Relaxed crystal structures

UTaO5 (P2221), relaxed in r2SCAN:
{"group": "P222_1", "cell": {"a": 4.07, "b": 6.464, "c": 7.482}, "sites": [["U", "2c", 0, 0.4581, 0.25], ["Ta", "2a", 0.9293, 0, 0], ["O", "2a", 0.4865, 0, 0], ["O", "2c", 0, 0.0855, 0.25], ["O", "2d", 0.5, 0.4522, 0.25], ["O", "4e", 0.0092, 0.3039, 0.5438]]}

TaMoO5 (C2/c), relaxed in r2SCAN:
{"group": "C2/c", "cell": {"a": 8.406, "b": 6.237, "c": 7.115, "beta": 114.89}, "sites": [["Ta", "4e", 0, 0.4703, 0.25], ["Mo", "4a", 0, 0, 0], ["O", "4e", 0, 0.1426, 0.25], ["O", "8f", 0.0172, 0.3163, 0.9539], ["O", "8f", 0.242, 0.0305, 0.6308]]}

PaMoO5 (C2/c), relaxed in r2SCAN:
{"group": "C2/c", "cell": {"a": 8.813, "b": 6.427, "c": 7.574, "beta": 115.43}, "sites": [["Pa", "4e", 0, 0.4536, 0.25], ["Mo", "4a", 0, 0, 0], ["O", "4e", 0, 0.0676, 0.25], ["O", "8f", 0.0122, 0.2977, 0.9687], ["O", "8f", 0.2453, 0.025, 0.626]]}

NbWO5 (P-1), relaxed in r2SCAN:
{"group": "P-1", "cell": {"a": 5.23, "b": 5.24, "c": 7.316, "alpha": 69.11, "beta": 69.84, "gamma": 72.21}, "sites": [["Nb", "2i", 0.4699, 0.5281, 0.2329], ["W", "1a", 0, 0, 0], ["W", "1b", 0, 0, 0.5], ["O", "2i", 0.1313, 0.8728, 0.2551], ["O", "2i", 0.2197, 0.2765, 0.3692], ["O", "2i", 0.2766, 0.2141, 0.8677], ["O", "2i", 0.2993, 0.664, 0.9725], ["O", "2i", 0.3046, 0.7207, 0.5802]]}

NbWO5 (P-1), no spin, relaxed in r2SCAN:
{"group": "P-1", "cell": {"a": 5.216, "b": 7.562, "c": 10.429, "alpha": 68.25, "beta": 70.47, "gamma": 68.32}, "sites": [["Nb", "2i", 0.4634, 0.7181, 0.0163], ["Nb", "2i", 0.4638, 0.7813, 0.5205], ["W", "2i", 0.0239, 0.4936, 0.7385], ["W", "2i", 0.0267, 0.003, 0.2408], ["O", "2i", 0.1105, 0.7596, 0.196], ["O", "2i", 0.1162, 0.7387, 0.6939], ["O", "2i", 0.1984, 0.8595, 0.8928], ["O", "2i", 0.2185, 0.8765, 0.3914], ["O", "2i", 0.271, 0.3639, 0.3571], ["O", "2i", 0.2858, 0.4052, 0.5915], ["O", "2i", 0.2884, 0.479, 0.0868], ["O", "2i", 0.2892, 0.3694, 0.8574], ["O", "2i", 0.3225, 0.0242, 0.6041], ["O", "2i", 0.3277, 0.0906, 0.1129]]}
